Relaxed surfaces of Ti2GeSi3 (C2)

Miller indices refer to the conventional cell with roughly a = 4.8 Å, b = 8.3 Å, c = 4.9 Å, beta = 119.4°. A slab's termination, or an adsorbate's site, needn't be the most stable one. Unless it was free, the lattice is the bulk crystal's, which may come from another functional.

A (13-1) slab (4 Ge, 12 Si and 8 Ti atoms), relaxed in RPBE with the first 12 atoms held:
24
Lattice="4.9819 0 0 1.3714 7.6694 0 0 0 22.3537" pbc="T T F"
Ti 0 0 9.71
Ge 3.778 2.548 9.698
Si 2.575 5.132 9.739
Si 2.491 0.389 10.301
Ti 1.287 2.95 10.308
Si 5.066 5.479 10.266
Ge 2.575 6.65 12.046
Si 4.982 1.564 12.087
Ti 3.778 4.102 12.058
Si 2.491 1.911 12.614
Si 1.287 4.49 12.649
Ti 5.066 7.051 12.656
Ge 1.421 6.222 7.221
Si 3.798 1.077 7.45
Ti 2.569 3.584 7.461
Si 1.324 1.358 7.976
Si 5.092 4.106 8.001
Ti 3.883 6.518 8.034
Ti 1.195 0.54 14.349
Si 3.748 5.73 14.425
Ge 4.996 3.009 14.539
Si 3.649 0.835 14.949
Ti 2.514 3.485 14.866
Si 1.274 5.998 14.893

A (13-1) slab (4 Ge, 12 Si and 8 Ti atoms), relaxed in RPBE with the first 12 atoms held:
24
Lattice="4.9819 0 0 1.3714 7.6694 0 0 0 22.3537" pbc="T T F"
Ge 1.421 6.222 5.971
Si 3.798 1.077 6.2
Ti 2.569 3.584 6.211
Si 1.324 1.358 6.726
Si 5.092 4.106 6.751
Ti 3.883 6.518 6.784
Ge 3.778 2.548 8.448
Ti 0 0 8.46
Si 2.575 5.132 8.489
Si 5.066 5.479 9.016
Si 2.491 0.389 9.051
Ti 1.287 2.95 9.058
Ge 2.578 6.659 10.823
Si 5.021 1.608 10.906
Ti 3.786 4.145 10.905
Si 2.552 1.913 11.382
Ti 5.073 7.063 11.377
Si 1.285 4.521 11.473
Ti 1.219 0.573 13.119
Si 3.765 5.792 13.231
Ge 5.018 3.012 13.339
Ti 2.542 3.505 13.635
Si 3.673 0.796 13.718
Si 1.274 6.049 13.672

A (13-1) slab (4 Ge, 12 Si and 8 Ti atoms), relaxed in RPBE with the first 12 atoms held:
24
Lattice="4.9819 0 0 1.3714 7.6694 0 0 0 22.3537" pbc="T T F"
Si 3.649 0.835 6.155
Ti 2.514 3.485 6.238
Si 1.274 5.998 6.211
Ge 4.996 3.009 6.564
Si 3.748 5.73 6.679
Ti 1.195 0.54 6.754
Ti 5.066 7.051 8.448
Si 2.491 1.911 8.49
Si 1.287 4.49 8.455
Si 4.982 1.564 9.017
Ti 3.778 4.102 9.045
Ge 2.575 6.65 9.058
Si 2.491 0.38 10.827
Ti 1.285 2.928 10.841
Si 5.024 5.462 10.889
Si 2.494 5.142 11.422
Ti 1.372 7.656 11.428
Ge 3.78 2.519 11.46
Si 5.072 4.101 13.144
Ti 3.867 6.507 13.098
Si 1.316 1.339 13.17
Si 3.789 1.058 13.697
Ti 2.547 3.571 13.673
Ge 1.409 6.212 13.929

A (13-1) slab with N added as an adsorbate (4 Ge, 1 N, 12 Si and 8 Ti atoms), relaxed in RPBE with the first 12 atoms held:
25
Lattice="4.9819 0 0 1.3714 7.6694 0 0 0 22.3537" pbc="T T F"
Ge 1.421 6.222 5.971
Si 3.798 1.077 6.2
Ti 2.569 3.584 6.211
Si 1.324 1.358 6.726
Si 5.092 4.106 6.751
Ti 3.883 6.518 6.784
Ge 3.778 2.548 8.448
Ti 0 0 8.46
Si 2.575 5.132 8.489
Si 5.066 5.479 9.016
Si 2.491 0.389 9.051
Ti 1.287 2.95 9.058
Ge 2.559 6.683 10.82
Si 4.966 1.596 10.861
Ti 3.775 4.158 10.886
Si 2.488 1.942 11.326
Si 1.279 4.564 11.485
Ti 5.036 7.063 11.455
Ge 4.969 3.075 13.13
Ti 1.328 0.62 13.238
Si 3.761 5.682 13.277
Si 3.877 0.737 13.78
Ti 2.478 3.349 13.75
Si 1.287 5.977 13.751
N 2.518 1.511 14.548

A (13-1) slab with N added as an adsorbate (4 Ge, 1 N, 12 Si and 8 Ti atoms), relaxed in RPBE with the first 12 atoms held:
25
Lattice="4.9819 0 0 1.3714 7.6694 0 0 0 22.3537" pbc="T T F"
Si 3.649 0.835 6.155
Ti 2.514 3.485 6.238
Si 1.274 5.998 6.211
Ge 4.996 3.009 6.564
Si 3.748 5.73 6.679
Ti 1.195 0.54 6.754
Ti 5.066 7.051 8.448
Si 2.491 1.911 8.49
Si 1.287 4.49 8.455
Si 4.982 1.564 9.017
Ti 3.778 4.102 9.045
Ge 2.575 6.65 9.058
Si 2.503 0.384 10.819
Ti 1.3 2.93 10.849
Si 5.039 5.443 10.89
Ge 3.793 2.535 11.412
Si 2.523 5.149 11.379
Ti 1.375 7.625 11.463
Ti 3.858 6.517 13.077
Si 1.17 1.508 13.161
Si 5.074 4.107 13.16
Ti 2.602 3.541 13.667
Si 4.081 0.746 13.928
Ge 1.434 6.099 14.045
N 2.574 1.608 14.269

A (130) slab (4 Ge, 12 Si and 8 Ti atoms), relaxed in RPBE with the first 12 atoms held:
24
Lattice="4.9872 0 0 -1.3647 7.6638 0 0 0 22.3881" pbc="T T F"
Ti 2.494 1.167 9.739
Si 3.701 3.694 9.697
Si -0.079 6.271 9.732
Si 0 1.565 10.344
Ti 1.208 4.101 10.316
Ge 2.415 6.647 10.303
Si 1.286 0.131 12.044
Si 2.494 2.708 12.079
Ti 3.701 5.268 12.086
Ti 3.78 0.538 12.663
Ge 0 3.084 12.65
Si 1.208 5.666 12.691
Si 1.118 7.298 7.431
Si 3.708 2.171 7.477
Ti -0.063 4.779 7.491
Ge 1.222 2.528 7.875
Si 2.422 5.22 7.973
Ti -1.358 7.649 8.028
Si -1.172 6.844 14.325
Ti 1.323 1.693 14.359
Si 2.489 4.151 14.385
Ti -0.016 4.612 14.921
Si 3.832 2.088 14.964
Ge 1.311 7.162 15.156

A (130) slab (4 Ge, 12 Si and 8 Ti atoms), relaxed in RPBE with the first 12 atoms held:
24
Lattice="4.9872 0 0 -1.3647 7.6638 0 0 0 22.3881" pbc="T T F"
Si 3.708 2.171 6.227
Ti -0.063 4.779 6.241
Si 1.118 7.298 6.181
Ge 1.222 2.528 6.625
Si 2.422 5.22 6.723
Ti -1.358 7.649 6.778
Si 3.701 3.694 8.447
Ti 2.494 1.167 8.489
Si -0.079 6.271 8.482
Si 0 1.565 9.094
Ti 1.208 4.101 9.066
Ge 2.415 6.647 9.053
Si 1.298 0.154 10.821
Si 2.476 2.74 10.873
Ti 3.697 5.302 10.899
Ge -0.031 3.097 11.399
Ti 3.789 0.556 11.46
Si 1.203 5.763 11.563
Ti 1.308 1.722 13.131
Si -1.169 6.875 13.138
Si 2.474 4.159 13.157
Si 3.823 2.11 13.737
Ti -0.031 4.622 13.697
Ge 1.305 7.198 13.98

A (130) slab (4 Ge, 12 Si and 8 Ti atoms), relaxed in RPBE with the first 12 atoms held:
24
Lattice="4.9872 0 0 -1.3647 7.6638 0 0 0 22.3881" pbc="T T F"
Ge 1.311 7.162 5.982
Si 3.832 2.088 6.174
Ti -0.016 4.612 6.217
Ti 1.323 1.693 6.779
Si 2.489 4.151 6.754
Si -1.172 6.844 6.813
Si 1.208 5.666 8.447
Ti 3.78 0.538 8.475
Ge 0 3.084 8.488
Si 1.286 0.131 9.094
Si 2.494 2.708 9.059
Ti 3.701 5.268 9.052
Si -0.006 1.55 10.853
Ti 1.213 4.044 10.918
Ge 2.44 6.616 10.873
Ti 2.475 1.157 11.411
Si -0.028 6.262 11.391
Si 3.707 3.628 11.528
Ti -1.33 7.605 13.13
Si 2.448 5.208 13.199
Ge 1.23 2.486 13.353
Si 3.703 2.094 13.714
Ti -0.032 4.771 13.663
Si 1.143 7.294 13.721

A (130) slab with N added as an adsorbate (4 Ge, 1 N, 12 Si and 8 Ti atoms), relaxed in RPBE with the first 12 atoms held:
25
Lattice="4.9872 0 0 -1.3647 7.6638 0 0 0 22.3881" pbc="T T F"
Ge 1.311 7.162 5.982
Si 3.832 2.088 6.174
Ti -0.016 4.612 6.217
Ti 1.323 1.693 6.779
Si 2.489 4.151 6.754
Si -1.172 6.844 6.813
Si 1.208 5.666 8.447
Ti 3.78 0.538 8.475
Ge 0 3.084 8.488
Si 1.286 0.131 9.094
Si 2.494 2.708 9.059
Ti 3.701 5.268 9.052
Si -0.009 1.539 10.84
Ge 2.406 6.634 10.846
Ti 1.208 4.03 10.901
Si -0.077 6.234 11.348
Ti 2.45 1.157 11.462
Si 3.701 3.592 11.537
Si 2.416 5.151 13.035
Ti -1.241 7.557 13.249
Ge 1.255 2.569 13.402
Si 3.736 2.167 13.753
Ti -0.088 4.884 13.756
Si 1.318 7.36 13.762
N -0.066 6.684 14.585
